Relaxed crystal structures

FeGaO3 (P63/mmc), relaxed in r2SCAN+U:
{"group": "P6_3/mmc", "cell": {"a": 3.176, "c": 12.031}, "sites": [["Ga", "2a", 0, 0, 0], ["Fe", "2c", "1/3", "2/3", 0.25], ["O", "2b", 0, 0, 0.25], ["O", "4f", "1/3", "2/3", 0.0789]]}

BiZn2FeO5 (P63/mmc), relaxed in r2SCAN+U:
{"group": "P6_3/mmc", "cell": {"a": 3.435, "c": 22.859}, "sites": [["Bi", "2a", 0, 0, 0], ["O", "4f", "1/3", "2/3", 0.056], ["Zn", "4f", "1/3", "2/3", 0.1414], ["O", "4f", "2/3", "1/3", 0.1635], ["Fe", "2d", "2/3", "1/3", 0.25], ["O", "2c", "1/3", "2/3", 0.25]]}

BiMg2Fe3O9 (P6322), relaxed in r2SCAN+U:
{"group": "P6_322", "cell": {"a": 5.689, "c": 12.155}, "sites": [["Mg", "2b", 0, 0, 0.25], ["Bi", "2c", "1/3", "2/3", 0.25], ["Mg", "2d", "1/3", "2/3", 0.75], ["Fe", "6g", 0.3329, 0, 0], ["O", "2a", 0, 0, 0], ["O", "4f", "1/3", "2/3", -0.001], ["O", "12i", 0.3332, -0.0044, 0.1662]]}

BiZn23Fe3O30 (Cm), relaxed in r2SCAN+U:
{"group": "Cm", "cell": {"a": 16.873, "b": 3.265, "c": 24.438, "beta": 94.29}, "sites": [["Bi", "2a", -0.0002, 0, -0.0002], ["Zn", "2a", 0.3203, 0, -0.0031], ["Zn", "2a", 0.6793, 0, 0.0026], ["O", "2a", 0.898, 0, 0.0414], ["O", "2a", 0.2238, 0, 0.0428], ["O", "2a", 0.555, 0, 0.0467], ["Zn", "2a", 0.9026, 0, 0.1222], ["Zn", "2a", 0.236, 0, 0.1206], ["Zn", "2a", 0.5719, 0, 0.1285], ["O", "2a", 0.0169, 0, 0.1503], ["O", "2a", 0.3513, 0, 0.1485], ["O", "2a", 0.6852, 0, 0.1506], ["Zn", "2a", 0.0257, 0, 0.2313], ["Zn", "2a", 0.3592, 0, 0.2291], ["Zn", "2a", 0.6941, 0, 0.2308], ["O", "2a", 0.917, 0, 0.2561], ["O", "2a", 0.2518, 0, 0.2568], ["O", "2a", 0.5845, 0, 0.2564], ["Zn", "2a", 0.9262, 0, 0.3368], ["Zn", "2a", 0.2603, 0, 0.3373], ["Zn", "2a", 0.5934, 0, 0.3371], ["O", "2a", 0.0407, 0, 0.3629], ["O", "2a", 0.3745, 0, 0.3633], ["O", "2a", 0.7076, 0, 0.3632], ["Fe", "2a", 0.0485, 0, 0.4465], ["Fe", "2a", 0.3821, 0, 0.4467], ["Fe", "2a", 0.7153, 0, 0.4466], ["O", "2a", 0.9387, 0, 0.4469], ["O", "2a", 0.2721, 0, 0.4468], ["O", "2a", 0.6053, 0, 0.4466], ["O", "2a", 0.059, 0, 0.5302], ["O", "2a", 0.3925, 0, 0.5304], ["O", "2a", 0.7256, 0, 0.5303], ["Zn", "2a", 0.9505, 0, 0.5563], ["Zn", "2a", 0.2837, 0, 0.556], ["Zn", "2a", 0.6169, 0, 0.556], ["O", "2a", 0.9592, 0, 0.6372], ["O", "2a", 0.2923, 0, 0.6368], ["O", "2a", 0.6254, 0, 0.6367], ["Zn", "2a", 0.0736, 0, 0.663], ["Zn", "2a", 0.4064, 0, 0.6626], ["Zn", "2a", 0.7396, 0, 0.6624], ["O", "2a", 0.0829, 0, 0.7438], ["O", "2a", 0.4153, 0, 0.7435], ["O", "2a", 0.7481, 0, 0.743], ["Zn", "2a", 0.9741, 0, 0.7683], ["Zn", "2a", 0.3057, 0, 0.7688], ["Zn", "2a", 0.6406, 0, 0.7706], ["O", "2a", 0.9829, 0, 0.8495], ["O", "2a", 0.3146, 0, 0.8491], ["O", "2a", 0.6486, 0, 0.8513], ["Zn", "2a", 0.0972, 0, 0.8774], ["Zn", "2a", 0.4279, 0, 0.871], ["Zn", "2a", 0.7638, 0, 0.8789], ["O", "2a", 0.1018, 0, 0.9583], ["O", "2a", 0.4446, 0, 0.953], ["O", "2a", 0.7759, 0, 0.9569]]}

FeInO3 (P63mc), relaxed in r2SCAN+U:
{"group": "P6_3mc", "cell": {"a": 3.326, "c": 24.701}, "sites": [["In", "2b", "1/3", "2/3", 0], ["In", "2b", "1/3", "2/3", 0.2506], ["Fe", "2b", "2/3", "1/3", 0.1253], ["Fe", "2a", 0, 0, 0.3747], ["O", "2b", "2/3", "1/3", 0.0429], ["O", "2a", 0, 0, 0.1248], ["O", "2b", "2/3", "1/3", 0.207], ["O", "2a", 0, 0, 0.293], ["O", "2b", "1/3", "2/3", 0.3741], ["O", "2a", 0, 0, 0.4565]]}

FeInO3 (P63/mmc), relaxed in r2SCAN+U:
{"group": "P6_3/mmc", "cell": {"a": 3.328, "c": 37.014}, "sites": [["In", "2a", 0, 0, 0], ["In", "4f", "2/3", "1/3", 0.1664], ["Fe", "4f", "1/3", "2/3", 0.0836], ["Fe", "2b", 0, 0, 0.25], ["O", "4f", "1/3", "2/3", 0.0288], ["O", "4f", "2/3", "1/3", 0.0837], ["O", "4f", "1/3", "2/3", 0.138], ["O", "4e", 0, 0, 0.1952], ["O", "2c", "1/3", "2/3", 0.25]]}

FeInO3 (R3m), relaxed in r2SCAN:
{"group": "R3m", "cell": {"a": 3.321, "c": 18.451}, "sites": [["In", "3a", 0, 0, 0], ["Fe", "3a", 0, 0, 0.4993], ["O", "3a", 0, 0, 0.1646], ["O", "3a", 0, 0, 0.3898], ["O", "3a", 0, 0, 0.6079]]}
